Relaxed structures from a DFT study of these cases:
- a 2-atom Bi cluster on Ru(0001), with a quarter layer of O in hcp hollows (2×2)
- a single Bi adatom on Ru(0001), with a quarter layer of O in hcp hollows (2×2)
- a 3-atom Bi cluster on Ru(0001), with a quarter layer of O in hcp hollows (2×2)
- a 4-atom Bi cluster on Ru(0001), with a quarter layer of O in hcp hollows (2×2)
- a 5-atom Bi cluster on Ru(0001), with a quarter layer of O in hcp hollows (2×2)
- a 6-atom Bi cluster on Ru(0001), with a quarter layer of O in hcp hollows (2×2)

They can include metastable forms and reference structures, such as a clean host or a free molecule. Learned potentials proposed many of the starting structures, and made any amorphous part.

A slab (BiO4Ru64), relaxed in r2SCAN+rVV10 with the first 32 atoms held:
69
Lattice="10.788 0 0 -5.394 9.3427 0 0 0 26" pbc="T T F"
Ru -0.004 1.56 2
Ru 2.693 1.56 2
Ru 5.39 1.56 2
Ru 8.087 1.56 2
Ru -1.353 3.896 2
Ru 1.344 3.896 2
Ru 4.041 3.896 2
Ru 6.738 3.896 2
Ru -2.701 6.231 2
Ru -0.004 6.231 2
Ru 2.693 6.231 2
Ru 5.39 6.231 2
Ru -4.05 8.567 2
Ru -1.353 8.567 2
Ru 1.344 8.567 2
Ru 4.041 8.567 2
Ru 1.344 0.781 4.126
Ru 4.041 0.781 4.126
Ru 6.738 0.781 4.126
Ru 9.435 0.781 4.126
Ru -0.004 3.117 4.126
Ru 2.693 3.117 4.126
Ru 5.39 3.117 4.126
Ru 8.087 3.117 4.126
Ru -1.353 5.453 4.126
Ru 1.344 5.453 4.126
Ru 4.041 5.453 4.126
Ru 6.738 5.453 4.126
Ru -2.701 7.788 4.126
Ru -0.004 7.788 4.126
Ru 2.693 7.788 4.126
Ru 5.39 7.788 4.126
Ru -0.004 1.56 6.217
Ru 5.39 1.552 6.203
Ru -2.694 6.235 6.204
Ru 2.685 6.235 6.204
Ru 2.693 1.536 6.271
Ru 8.087 1.536 6.271
Ru -1.331 3.907 6.271
Ru 1.322 3.908 6.27
Ru 4.06 3.906 6.276
Ru 6.718 3.907 6.275
Ru -0.004 6.202 6.268
Ru 5.39 6.21 6.276
Ru -4.029 8.578 6.271
Ru -1.379 8.582 6.266
Ru 1.37 8.581 6.268
Ru 4.019 8.58 6.27
Ru 2.69 3.116 8.281
Ru 8.089 3.116 8.281
Ru -0.005 7.789 8.266
Ru 5.389 7.791 8.281
Ru 1.426 0.734 8.367
Ru 3.959 0.735 8.363
Ru 6.821 0.734 8.363
Ru 9.354 0.735 8.367
Ru -0.005 3.21 8.367
Ru 5.389 3.16 8.401
Ru -1.27 5.404 8.363
Ru 1.262 5.405 8.363
Ru 4.08 5.43 8.4
Ru 6.701 5.431 8.401
Ru -2.702 7.883 8.363
Ru 2.693 7.883 8.363
O 5.391 1.457 9.522
O -0.004 1.56 9.494
O -2.612 6.282 9.522
O 2.604 6.282 9.52
Bi 5.39 4.673 10.646

A slab (BiO4Ru64), relaxed in RPBE with the first 32 atoms held:
69
Lattice="10.788 0 0 -5.394 9.3427 0 0 0 26" pbc="T T F"
Ru -0.004 1.56 2
Ru 2.693 1.56 2
Ru 5.39 1.56 2
Ru 8.087 1.56 2
Ru -1.353 3.896 2
Ru 1.344 3.896 2
Ru 4.041 3.896 2
Ru 6.738 3.896 2
Ru -2.701 6.231 2
Ru -0.004 6.231 2
Ru 2.693 6.231 2
Ru 5.39 6.231 2
Ru -4.05 8.567 2
Ru -1.353 8.567 2
Ru 1.344 8.567 2
Ru 4.041 8.567 2
Ru 1.344 0.781 4.126
Ru 4.041 0.781 4.126
Ru 6.738 0.781 4.126
Ru 9.435 0.781 4.126
Ru -0.004 3.117 4.126
Ru 2.693 3.117 4.126
Ru 5.39 3.117 4.126
Ru 8.087 3.117 4.126
Ru -1.353 5.453 4.126
Ru 1.344 5.453 4.126
Ru 4.041 5.453 4.126
Ru 6.738 5.453 4.126
Ru -2.701 7.788 4.126
Ru -0.004 7.788 4.126
Ru 2.693 7.788 4.126
Ru 5.39 7.788 4.126
Ru 5.39 1.554 6.244
Ru -2.696 6.234 6.244
Ru 2.688 6.234 6.245
Ru 2.693 1.54 6.322
Ru 8.086 1.54 6.322
Ru -0.004 1.56 6.257
Ru -1.336 3.905 6.322
Ru 1.327 3.906 6.322
Ru 4.058 3.905 6.333
Ru 6.722 3.905 6.333
Ru -0.004 6.206 6.318
Ru 5.39 6.212 6.333
Ru -4.033 8.576 6.322
Ru -1.375 8.58 6.318
Ru 1.366 8.579 6.318
Ru 4.024 8.576 6.322
Ru 2.69 3.115 8.375
Ru 8.09 3.115 8.375
Ru -0.004 7.788 8.354
Ru 5.39 7.792 8.375
Ru 1.419 0.738 8.464
Ru 3.967 0.738 8.461
Ru 6.812 0.738 8.461
Ru 9.361 0.738 8.464
Ru 5.39 3.147 8.515
Ru -0.004 3.203 8.464
Ru -1.278 5.41 8.461
Ru 1.27 5.41 8.461
Ru 4.068 5.437 8.515
Ru 6.712 5.438 8.515
Ru -2.701 7.874 8.461
Ru 2.692 7.874 8.461
O -0.004 1.56 9.647
O 5.39 1.444 9.68
O -2.601 6.289 9.68
O 2.593 6.289 9.68
Bi 5.39 4.674 10.796

A slab (BiO4Ru64), relaxed in PBEsol with the first 32 atoms held:
69
Lattice="10.788 0 0 -5.394 9.3427 0 0 0 26" pbc="T T F"
Ru -0.004 1.56 2
Ru 2.693 1.56 2
Ru 5.39 1.56 2
Ru 8.087 1.56 2
Ru -1.353 3.896 2
Ru 1.344 3.896 2
Ru 4.041 3.896 2
Ru 6.738 3.896 2
Ru -2.701 6.231 2
Ru -0.004 6.231 2
Ru 2.693 6.231 2
Ru 5.39 6.231 2
Ru -4.05 8.567 2
Ru -1.353 8.567 2
Ru 1.344 8.567 2
Ru 4.041 8.567 2
Ru 1.344 0.781 4.126
Ru 4.041 0.781 4.126
Ru 6.738 0.781 4.126
Ru 9.435 0.781 4.126
Ru -0.004 3.117 4.126
Ru 2.693 3.117 4.126
Ru 5.39 3.117 4.126
Ru 8.087 3.117 4.126
Ru -1.353 5.453 4.126
Ru 1.344 5.453 4.126
Ru 4.041 5.453 4.126
Ru 6.738 5.453 4.126
Ru -2.701 7.788 4.126
Ru -0.004 7.788 4.126
Ru 2.693 7.788 4.126
Ru 5.39 7.788 4.126
Ru -0.004 1.56 6.213
Ru 5.39 1.552 6.2
Ru -2.694 6.235 6.2
Ru 2.685 6.235 6.2
Ru 2.693 1.538 6.262
Ru 8.087 1.538 6.262
Ru -1.333 3.906 6.262
Ru 1.324 3.907 6.261
Ru 4.058 3.905 6.267
Ru 6.72 3.906 6.266
Ru -0.004 6.204 6.259
Ru 5.39 6.212 6.267
Ru -4.031 8.577 6.262
Ru -1.377 8.581 6.257
Ru 1.368 8.58 6.258
Ru 4.021 8.579 6.261
Ru 3.963 0.737 8.348
Ru 6.817 0.736 8.348
Ru 2.69 3.116 8.271
Ru 8.089 3.116 8.271
Ru -1.275 5.407 8.348
Ru 1.267 5.407 8.348
Ru -0.005 7.789 8.256
Ru 5.389 7.791 8.271
Ru -2.702 7.878 8.348
Ru 2.693 7.878 8.348
Ru 1.422 0.737 8.351
Ru 9.358 0.737 8.352
Ru -0.005 3.205 8.352
Ru 5.389 3.155 8.386
Ru 4.075 5.433 8.385
Ru 6.705 5.434 8.386
O 5.391 1.457 9.503
O -0.004 1.56 9.476
O -2.612 6.282 9.503
O 2.604 6.282 9.502
Bi 5.39 4.673 10.627

A slab (Bi2O4Ru64), relaxed in r2SCAN+rVV10 with the first 32 atoms held:
70
Lattice="10.788 0 0 -5.394 9.3427 0 0 0 26" pbc="T T F"
Ru -0.004 1.56 2
Ru 2.693 1.56 2
Ru 5.39 1.56 2
Ru 8.087 1.56 2
Ru -1.353 3.896 2
Ru 1.344 3.896 2
Ru 4.041 3.896 2
Ru 6.738 3.896 2
Ru -2.701 6.231 2
Ru -0.004 6.231 2
Ru 2.693 6.231 2
Ru 5.39 6.231 2
Ru -4.05 8.567 2
Ru -1.353 8.567 2
Ru 1.344 8.567 2
Ru 4.041 8.567 2
Ru 1.344 0.781 4.126
Ru 4.041 0.781 4.126
Ru 6.738 0.781 4.126
Ru 9.435 0.781 4.126
Ru -0.004 3.117 4.126
Ru 2.693 3.117 4.126
Ru 5.39 3.117 4.126
Ru 8.087 3.117 4.126
Ru -1.353 5.453 4.126
Ru 1.344 5.453 4.126
Ru 4.041 5.453 4.126
Ru 6.738 5.453 4.126
Ru -2.701 7.788 4.126
Ru -0.004 7.788 4.126
Ru 2.693 7.788 4.126
Ru 5.39 7.788 4.126
Ru -0.007 1.555 6.238
Ru 5.387 1.566 6.194
Ru 4.053 3.911 6.249
Ru 6.723 3.911 6.248
Ru -2.701 6.229 6.208
Ru 2.688 6.229 6.208
Ru 2.685 1.532 6.264
Ru 8.091 1.531 6.263
Ru -1.329 3.905 6.268
Ru 1.317 3.905 6.267
Ru -0.006 6.222 6.298
Ru 5.388 6.205 6.252
Ru -4.026 8.576 6.265
Ru -1.364 8.579 6.284
Ru 1.353 8.579 6.284
Ru 4.014 8.576 6.265
Ru 2.696 3.112 8.263
Ru 8.081 3.112 8.263
Ru 5.388 3.219 8.325
Ru 4.126 5.393 8.344
Ru 6.65 5.393 8.344
Ru 5.388 7.777 8.266
Ru 1.401 0.732 8.359
Ru 9.375 0.732 8.36
Ru 3.98 0.789 8.41
Ru 6.795 0.79 8.409
Ru -0.006 3.203 8.368
Ru -1.275 5.39 8.37
Ru 1.263 5.39 8.37
Ru -2.731 7.808 8.395
Ru -0.005 7.784 8.406
Ru 2.719 7.808 8.395
O -0.006 1.562 9.505
O 5.387 1.725 9.545
O -2.739 6.083 9.526
O 2.726 6.083 9.526
Bi -1.607 8.679 10.676
Bi 1.605 8.686 10.677

A slab (Bi2O4Ru64), relaxed in r2SCAN+rVV10 with the first 32 atoms held:
70
Lattice="10.788 0 0 -5.394 9.3427 0 0 0 26" pbc="T T F"
Ru -0.004 1.56 2
Ru 2.693 1.56 2
Ru 5.39 1.56 2
Ru 8.087 1.56 2
Ru -1.353 3.896 2
Ru 1.344 3.896 2
Ru 4.041 3.896 2
Ru 6.738 3.896 2
Ru -2.701 6.231 2
Ru -0.004 6.231 2
Ru 2.693 6.231 2
Ru 5.39 6.231 2
Ru -4.05 8.567 2
Ru -1.353 8.567 2
Ru 1.344 8.567 2
Ru 4.041 8.567 2
Ru 1.344 0.781 4.126
Ru 4.041 0.781 4.126
Ru 6.738 0.781 4.126
Ru 9.435 0.781 4.126
Ru -0.004 3.117 4.126
Ru 2.693 3.117 4.126
Ru 5.39 3.117 4.126
Ru 8.087 3.117 4.126
Ru -1.353 5.453 4.126
Ru 1.344 5.453 4.126
Ru 4.041 5.453 4.126
Ru 6.738 5.453 4.126
Ru -2.701 7.788 4.126
Ru -0.004 7.788 4.126
Ru 2.693 7.788 4.126
Ru 5.39 7.788 4.126
Ru -0.002 1.562 6.217
Ru 5.392 1.559 6.214
Ru -2.699 6.23 6.224
Ru 2.692 6.228 6.217
Ru 2.698 1.543 6.264
Ru 8.092 1.536 6.261
Ru -1.332 3.899 6.279
Ru 1.319 3.91 6.259
Ru 4.058 3.899 6.264
Ru 6.712 3.905 6.251
Ru 0.003 6.212 6.279
Ru 5.387 6.211 6.257
Ru -4.034 8.579 6.257
Ru -1.374 8.585 6.251
Ru 1.367 8.574 6.261
Ru 4.03 8.574 6.26
Ru 1.437 0.733 8.348
Ru 2.672 3.129 8.274
Ru 8.066 3.111 8.299
Ru 4.13 5.396 8.348
Ru 6.636 5.41 8.344
Ru -0.009 7.809 8.299
Ru 5.388 7.789 8.262
Ru -2.716 7.898 8.344
Ru 3.964 0.737 8.362
Ru 6.82 0.734 8.368
Ru 9.357 0.732 8.36
Ru 0.006 3.154 8.432
Ru 5.39 3.206 8.362
Ru 1.317 5.426 8.432
Ru 2.696 7.88 8.36
Ru -1.334 5.442 8.467
O 0.045 1.419 9.534
O 5.387 1.561 9.491
O -2.889 6.34 9.526
O 2.839 6.259 9.534
Bi -1.524 3.684 10.646
Bi 0.093 6.485 10.646

A slab (Bi2O4Ru64, net moment 3.6 μB), relaxed in r2SCAN+rVV10 with the first 32 atoms held:
70
Lattice="10.788 0 0 -5.394 9.3427 0 0 0 26" pbc="T T F"
Ru -0.004 1.56 2
Ru 2.693 1.56 2
Ru 5.39 1.56 2
Ru 8.087 1.56 2
Ru -1.353 3.896 2
Ru 1.344 3.896 2
Ru 4.041 3.896 2
Ru 6.738 3.896 2
Ru -2.701 6.231 2
Ru -0.004 6.231 2
Ru 2.693 6.231 2
Ru 5.39 6.231 2
Ru -4.05 8.567 2
Ru -1.353 8.567 2
Ru 1.344 8.567 2
Ru 4.041 8.567 2
Ru 1.344 0.781 4.126
Ru 4.041 0.781 4.126
Ru 6.738 0.781 4.126
Ru 9.435 0.781 4.126
Ru -0.004 3.117 4.126
Ru 2.693 3.117 4.126
Ru 5.39 3.117 4.126
Ru 8.087 3.117 4.126
Ru -1.353 5.453 4.126
Ru 1.344 5.453 4.126
Ru 4.041 5.453 4.126
Ru 6.738 5.453 4.126
Ru -2.701 7.788 4.126
Ru -0.004 7.788 4.126
Ru 2.693 7.788 4.126
Ru 5.39 7.788 4.126
Ru -0.001 1.561 6.217
Ru 5.387 1.561 6.217
Ru -2.701 6.231 6.216
Ru 2.693 6.228 6.217
Ru 2.693 1.529 6.263
Ru 8.087 1.538 6.271
Ru -1.331 3.909 6.269
Ru 1.318 3.911 6.263
Ru 4.068 3.911 6.263
Ru 6.717 3.909 6.269
Ru -0.005 6.206 6.269
Ru 5.391 6.206 6.269
Ru -4.027 8.578 6.269
Ru -1.375 8.578 6.269
Ru 1.363 8.577 6.272
Ru 4.023 8.578 6.272
Ru 2.693 3.117 8.263
Ru 8.087 3.127 8.278
Ru -0.013 7.783 8.278
Ru 5.399 7.783 8.278
Ru 1.433 0.732 8.362
Ru 3.953 0.732 8.362
Ru 6.762 0.767 8.394
Ru 9.411 0.767 8.394
Ru -0.003 3.218 8.362
Ru 5.389 3.218 8.362
Ru -1.273 5.407 8.366
Ru 1.257 5.401 8.362
Ru 4.128 5.401 8.362
Ru 6.659 5.407 8.366
Ru 2.693 7.816 8.394
Ru -2.701 7.88 8.366
O 0.095 1.617 9.514
O 5.29 1.617 9.514
O 2.693 6.116 9.514
O -2.701 6.231 9.502
Bi 8.086 0.003 10.637
Bi 2.728 9.341 13.469

A slab (Bi2O4Ru64), relaxed in r2SCAN+rVV10 with the first 32 atoms held:
70
Lattice="10.788 0 0 -5.394 9.3427 0 0 0 26" pbc="T T F"
Ru -0.004 1.56 2
Ru 2.693 1.56 2
Ru 5.39 1.56 2
Ru 8.087 1.56 2
Ru -1.353 3.896 2
Ru 1.344 3.896 2
Ru 4.041 3.896 2
Ru 6.738 3.896 2
Ru -2.701 6.231 2
Ru -0.004 6.231 2
Ru 2.693 6.231 2
Ru 5.39 6.231 2
Ru -4.05 8.567 2
Ru -1.353 8.567 2
Ru 1.344 8.567 2
Ru 4.041 8.567 2
Ru 1.344 0.781 4.126
Ru 4.041 0.781 4.126
Ru 6.738 0.781 4.126
Ru 9.435 0.781 4.126
Ru -0.004 3.117 4.126
Ru 2.693 3.117 4.126
Ru 5.39 3.117 4.126
Ru 8.087 3.117 4.126
Ru -1.353 5.453 4.126
Ru 1.344 5.453 4.126
Ru 4.041 5.453 4.126
Ru 6.738 5.453 4.126
Ru -2.701 7.788 4.126
Ru -0.004 7.788 4.126
Ru 2.693 7.788 4.126
Ru 5.39 7.788 4.126
Ru -0.005 1.563 6.223
Ru 5.389 1.562 6.214
Ru -2.698 6.232 6.217
Ru 2.689 6.232 6.216
Ru 2.698 1.532 6.251
Ru 8.081 1.532 6.251
Ru -1.34 3.911 6.278
Ru 1.332 3.911 6.278
Ru 4.059 3.911 6.261
Ru 6.72 3.911 6.26
Ru -0.005 6.202 6.259
Ru 5.39 6.217 6.26
Ru -4.031 8.574 6.256
Ru -1.364 8.579 6.264
Ru 1.356 8.58 6.264
Ru 4.023 8.574 6.257
Ru 1.431 0.715 8.343
Ru 9.348 0.714 8.343
Ru 2.708 3.102 8.299
Ru 8.071 3.101 8.299
Ru -0.004 7.764 8.274
Ru 5.39 7.786 8.262
Ru -2.697 7.893 8.347
Ru 2.689 7.893 8.348
Ru 3.965 0.737 8.362
Ru 6.814 0.737 8.362
Ru 5.39 3.211 8.368
Ru -1.317 5.443 8.432
Ru 1.308 5.442 8.432
Ru 4.121 5.41 8.359
Ru 6.657 5.409 8.359
Ru -0.004 3.139 8.467
O -0.004 1.344 9.526
O 5.389 1.558 9.492
O -2.799 6.346 9.535
O 2.79 6.345 9.535
Bi -1.627 3.85 10.646
Bi 1.607 3.857 10.649

A slab (Bi2O4Ru64), relaxed in RPBE with the first 32 atoms held:
70
Lattice="10.788 0 0 -5.394 9.3427 0 0 0 26" pbc="T T F"
Ru -0.004 1.56 2
Ru 2.693 1.56 2
Ru 5.39 1.56 2
Ru 8.087 1.56 2
Ru -1.353 3.896 2
Ru 1.344 3.896 2
Ru 4.041 3.896 2
Ru 6.738 3.896 2
Ru -2.701 6.231 2
Ru -0.004 6.231 2
Ru 2.693 6.231 2
Ru 5.39 6.231 2
Ru -4.05 8.567 2
Ru -1.353 8.567 2
Ru 1.344 8.567 2
Ru 4.041 8.567 2
Ru 1.344 0.781 4.126
Ru 4.041 0.781 4.126
Ru 6.738 0.781 4.126
Ru 9.435 0.781 4.126
Ru -0.004 3.117 4.126
Ru 2.693 3.117 4.126
Ru 5.39 3.117 4.126
Ru 8.087 3.117 4.126
Ru -1.353 5.453 4.126
Ru 1.344 5.453 4.126
Ru 4.041 5.453 4.126
Ru 6.738 5.453 4.126
Ru -2.701 7.788 4.126
Ru -0.004 7.788 4.126
Ru 2.693 7.788 4.126
Ru 5.39 7.788 4.126
Ru 5.391 1.562 6.233
Ru -2.698 6.229 6.248
Ru 2.691 6.229 6.248
Ru 2.69 1.533 6.316
Ru 8.091 1.533 6.315
Ru -0.003 1.551 6.279
Ru -1.33 3.902 6.319
Ru 1.323 3.902 6.319
Ru 4.053 3.905 6.294
Ru 6.728 3.905 6.293
Ru 5.39 6.209 6.296
Ru -4.027 8.571 6.318
Ru -1.359 8.575 6.345
Ru 1.352 8.575 6.344
Ru 4.02 8.572 6.318
Ru -0.004 6.226 6.355
Ru 2.698 3.11 8.351
Ru 8.083 3.11 8.351
Ru 5.39 3.203 8.414
Ru 4.12 5.394 8.435
Ru 6.66 5.394 8.435
Ru 5.391 7.773 8.356
Ru 1.391 0.737 8.455
Ru 9.391 0.738 8.455
Ru 3.989 0.793 8.521
Ru 6.793 0.793 8.521
Ru -0.003 3.184 8.466
Ru -1.28 5.389 8.465
Ru 1.273 5.389 8.465
Ru -2.731 7.798 8.504
Ru -0.003 7.782 8.51
Ru 2.724 7.798 8.504
O -0.003 1.562 9.668
O 5.391 1.737 9.702
O -2.742 6.069 9.678
O 2.735 6.069 9.678
Bi -1.624 8.689 10.836
Bi 1.623 8.693 10.837

A slab (Bi2O4Ru64), relaxed in PBEsol with the first 32 atoms held:
70
Lattice="10.788 0 0 -5.394 9.3427 0 0 0 26" pbc="T T F"
Ru -0.004 1.56 2
Ru 2.693 1.56 2
Ru 5.39 1.56 2
Ru 8.087 1.56 2
Ru -1.353 3.896 2
Ru 1.344 3.896 2
Ru 4.041 3.896 2
Ru 6.738 3.896 2
Ru -2.701 6.231 2
Ru -0.004 6.231 2
Ru 2.693 6.231 2
Ru 5.39 6.231 2
Ru -4.05 8.567 2
Ru -1.353 8.567 2
Ru 1.344 8.567 2
Ru 4.041 8.567 2
Ru 1.344 0.781 4.126
Ru 4.041 0.781 4.126
Ru 6.738 0.781 4.126
Ru 9.435 0.781 4.126
Ru -0.004 3.117 4.126
Ru 2.693 3.117 4.126
Ru 5.39 3.117 4.126
Ru 8.087 3.117 4.126
Ru -1.353 5.453 4.126
Ru 1.344 5.453 4.126
Ru 4.041 5.453 4.126
Ru 6.738 5.453 4.126
Ru -2.701 7.788 4.126
Ru -0.004 7.788 4.126
Ru 2.693 7.788 4.126
Ru 5.39 7.788 4.126
Ru -0.004 1.553 6.23
Ru 5.39 1.565 6.189
Ru 4.054 3.908 6.241
Ru 6.727 3.908 6.241
Ru -2.698 6.227 6.204
Ru 2.691 6.227 6.204
Ru 5.39 6.206 6.243
Ru 2.687 1.532 6.255
Ru 8.093 1.532 6.255
Ru -1.329 3.903 6.259
Ru 1.322 3.903 6.259
Ru -0.004 6.222 6.285
Ru -4.026 8.574 6.257
Ru -1.36 8.576 6.272
Ru 1.353 8.576 6.272
Ru 4.019 8.574 6.257
Ru 1.397 0.736 8.348
Ru 9.383 0.736 8.348
Ru 2.698 3.112 8.254
Ru 8.083 3.112 8.254
Ru 5.39 3.21 8.312
Ru 4.124 5.395 8.331
Ru 6.657 5.395 8.33
Ru 5.391 7.776 8.257
Ru 3.986 0.79 8.391
Ru 6.795 0.791 8.39
Ru -0.004 3.198 8.352
Ru -1.277 5.392 8.354
Ru 1.27 5.392 8.354
Ru -2.73 7.805 8.377
Ru -0.003 7.782 8.387
Ru 2.723 7.804 8.377
O -0.003 1.565 9.492
O 5.39 1.714 9.531
O -2.734 6.088 9.51
O 2.726 6.088 9.509
Bi -1.599 8.675 10.65
Bi 1.599 8.68 10.65

A slab (Bi2O4Ru64, net moment 1.7 μB), relaxed in RPBE with the first 32 atoms held:
70
Lattice="10.788 0 0 -5.394 9.3427 0 0 0 26" pbc="T T F"
Ru -0.004 1.56 2
Ru 2.693 1.56 2
Ru 5.39 1.56 2
Ru 8.087 1.56 2
Ru -1.353 3.896 2
Ru 1.344 3.896 2
Ru 4.041 3.896 2
Ru 6.738 3.896 2
Ru -2.701 6.231 2
Ru -0.004 6.231 2
Ru 2.693 6.231 2
Ru 5.39 6.231 2
Ru -4.05 8.567 2
Ru -1.353 8.567 2
Ru 1.344 8.567 2
Ru 4.041 8.567 2
Ru 1.344 0.781 4.126
Ru 4.041 0.781 4.126
Ru 6.738 0.781 4.126
Ru 9.435 0.781 4.126
Ru -0.004 3.117 4.126
Ru 2.693 3.117 4.126
Ru 5.39 3.117 4.126
Ru 8.087 3.117 4.126
Ru -1.353 5.453 4.126
Ru 1.344 5.453 4.126
Ru 4.041 5.453 4.126
Ru 6.738 5.453 4.126
Ru -2.701 7.788 4.126
Ru -0.004 7.788 4.126
Ru 2.693 7.788 4.126
Ru 5.39 7.788 4.126
Ru 2.693 1.534 6.315
Ru 8.087 1.54 6.326
Ru -0.004 1.56 6.26
Ru 5.39 1.56 6.261
Ru -1.336 3.906 6.32
Ru 1.322 3.908 6.315
Ru 4.063 3.908 6.315
Ru 6.722 3.906 6.32
Ru -2.701 6.231 6.257
Ru -0.005 6.211 6.321
Ru 2.693 6.231 6.261
Ru 5.39 6.211 6.321
Ru -4.032 8.576 6.32
Ru -1.37 8.576 6.32
Ru 1.361 8.576 6.326
Ru 4.024 8.577 6.326
Ru 2.693 3.117 8.353
Ru 8.087 3.126 8.37
Ru -0.012 7.784 8.37
Ru 5.397 7.784 8.37
Ru 1.423 0.738 8.459
Ru 3.962 0.738 8.459
Ru 6.756 0.771 8.507
Ru 9.417 0.771 8.507
Ru -0.003 3.207 8.459
Ru 5.388 3.208 8.459
Ru -1.281 5.411 8.464
Ru 1.267 5.406 8.459
Ru 4.119 5.406 8.459
Ru 6.667 5.411 8.464
Ru 2.693 7.809 8.507
Ru -2.701 7.871 8.464
O 0.101 1.621 9.671
O 5.284 1.621 9.671
O 2.693 6.109 9.671
O -2.701 6.231 9.654
Bi 8.086 0.003 10.821
Bi 2.737 9.341 13.683

A slab (Bi2O4Ru64, net moment 1.5 μB), relaxed in PBEsol with the first 32 atoms held:
70
Lattice="10.788 0 0 -5.394 9.3427 0 0 0 26" pbc="T T F"
Ru -0.004 1.56 2
Ru 2.693 1.56 2
Ru 5.39 1.56 2
Ru 8.087 1.56 2
Ru -1.353 3.896 2
Ru 1.344 3.896 2
Ru 4.041 3.896 2
Ru 6.738 3.896 2
Ru -2.701 6.231 2
Ru -0.004 6.231 2
Ru 2.693 6.231 2
Ru 5.39 6.231 2
Ru -4.05 8.567 2
Ru -1.353 8.567 2
Ru 1.344 8.567 2
Ru 4.041 8.567 2
Ru 1.344 0.781 4.126
Ru 4.041 0.781 4.126
Ru 6.738 0.781 4.126
Ru 9.435 0.781 4.126
Ru -0.004 3.117 4.126
Ru 2.693 3.117 4.126
Ru 5.39 3.117 4.126
Ru 8.087 3.117 4.126
Ru -1.353 5.453 4.126
Ru 1.344 5.453 4.126
Ru 4.041 5.453 4.126
Ru 6.738 5.453 4.126
Ru -2.701 7.788 4.126
Ru -0.004 7.788 4.126
Ru 2.693 7.788 4.126
Ru 5.39 7.788 4.126
Ru -0.002 1.561 6.212
Ru 5.387 1.561 6.212
Ru -2.701 6.231 6.213
Ru 2.693 6.228 6.212
Ru 2.693 1.532 6.255
Ru 8.087 1.54 6.263
Ru -1.333 3.908 6.26
Ru 1.32 3.909 6.256
Ru 4.065 3.909 6.255
Ru 6.719 3.908 6.26
Ru -0.005 6.208 6.26
Ru 5.391 6.208 6.26
Ru -4.029 8.577 6.26
Ru -1.373 8.577 6.26
Ru 1.362 8.577 6.263
Ru 4.024 8.577 6.263
Ru 1.427 0.734 8.347
Ru 3.958 0.734 8.347
Ru 2.693 3.117 8.254
Ru 8.087 3.127 8.268
Ru -0.003 3.212 8.347
Ru 5.389 3.212 8.347
Ru 1.262 5.404 8.347
Ru 4.123 5.404 8.347
Ru -0.013 7.783 8.268
Ru 5.398 7.783 8.268
Ru 6.76 0.769 8.378
Ru 9.413 0.768 8.378
Ru -1.277 5.409 8.351
Ru 6.663 5.409 8.351
Ru 2.693 7.814 8.378
Ru -2.701 7.875 8.351
O 0.088 1.613 9.497
O 5.297 1.613 9.497
O 2.693 6.124 9.497
O -2.701 6.231 9.482
Bi 8.086 0.003 10.633
Bi 8.119 -0.001 13.407

A slab (Bi3O4Ru64), relaxed in r2SCAN+rVV10 with the first 32 atoms held:
71
Lattice="10.788 0 0 -5.394 9.3427 0 0 0 26" pbc="T T F"
Ru -0.004 1.56 2
Ru 2.693 1.56 2
Ru 5.39 1.56 2
Ru 8.087 1.56 2
Ru -1.353 3.896 2
Ru 1.344 3.896 2
Ru 4.041 3.896 2
Ru 6.738 3.896 2
Ru -2.701 6.231 2
Ru -0.004 6.231 2
Ru 2.693 6.231 2
Ru 5.39 6.231 2
Ru -4.05 8.567 2
Ru -1.353 8.567 2
Ru 1.344 8.567 2
Ru 4.041 8.567 2
Ru 1.344 0.781 4.126
Ru 4.041 0.781 4.126
Ru 6.738 0.781 4.126
Ru 9.435 0.781 4.126
Ru -0.004 3.117 4.126
Ru 2.693 3.117 4.126
Ru 5.39 3.117 4.126
Ru 8.087 3.117 4.126
Ru -1.353 5.453 4.126
Ru 1.344 5.453 4.126
Ru 4.041 5.453 4.126
Ru 6.738 5.453 4.126
Ru -2.701 7.788 4.126
Ru -0.004 7.788 4.126
Ru 2.693 7.788 4.126
Ru 5.39 7.788 4.126
Ru 2.691 1.539 6.249
Ru 8.089 1.539 6.249
Ru -0.004 1.56 6.211
Ru 5.39 1.565 6.228
Ru -1.334 3.904 6.249
Ru 1.325 3.905 6.249
Ru -2.706 6.228 6.228
Ru -0.004 6.216 6.249
Ru 2.698 6.228 6.229
Ru -4.032 8.579 6.249
Ru -1.366 8.574 6.248
Ru 1.358 8.574 6.249
Ru 4.024 8.579 6.249
Ru 4.056 3.904 6.273
Ru 6.724 3.904 6.273
Ru 5.39 6.215 6.274
Ru 3.95 0.72 8.338
Ru 6.829 0.722 8.339
Ru 2.678 3.108 8.288
Ru 8.102 3.108 8.288
Ru -1.255 5.403 8.339
Ru 1.245 5.403 8.339
Ru -0.004 7.788 8.256
Ru 5.39 7.806 8.288
Ru -2.694 7.898 8.338
Ru 2.686 7.899 8.339
Ru 1.418 0.739 8.356
Ru 9.361 0.738 8.356
Ru -0.004 3.203 8.356
Ru 5.39 3.144 8.489
Ru 4.064 5.44 8.489
Ru 6.715 5.439 8.489
O 5.388 1.329 9.527
O -0.005 1.56 9.497
O -2.502 6.348 9.527
O 2.491 6.348 9.526
Bi 3.735 3.719 10.688
Bi 7.044 3.719 10.689
Bi 5.389 6.585 10.688
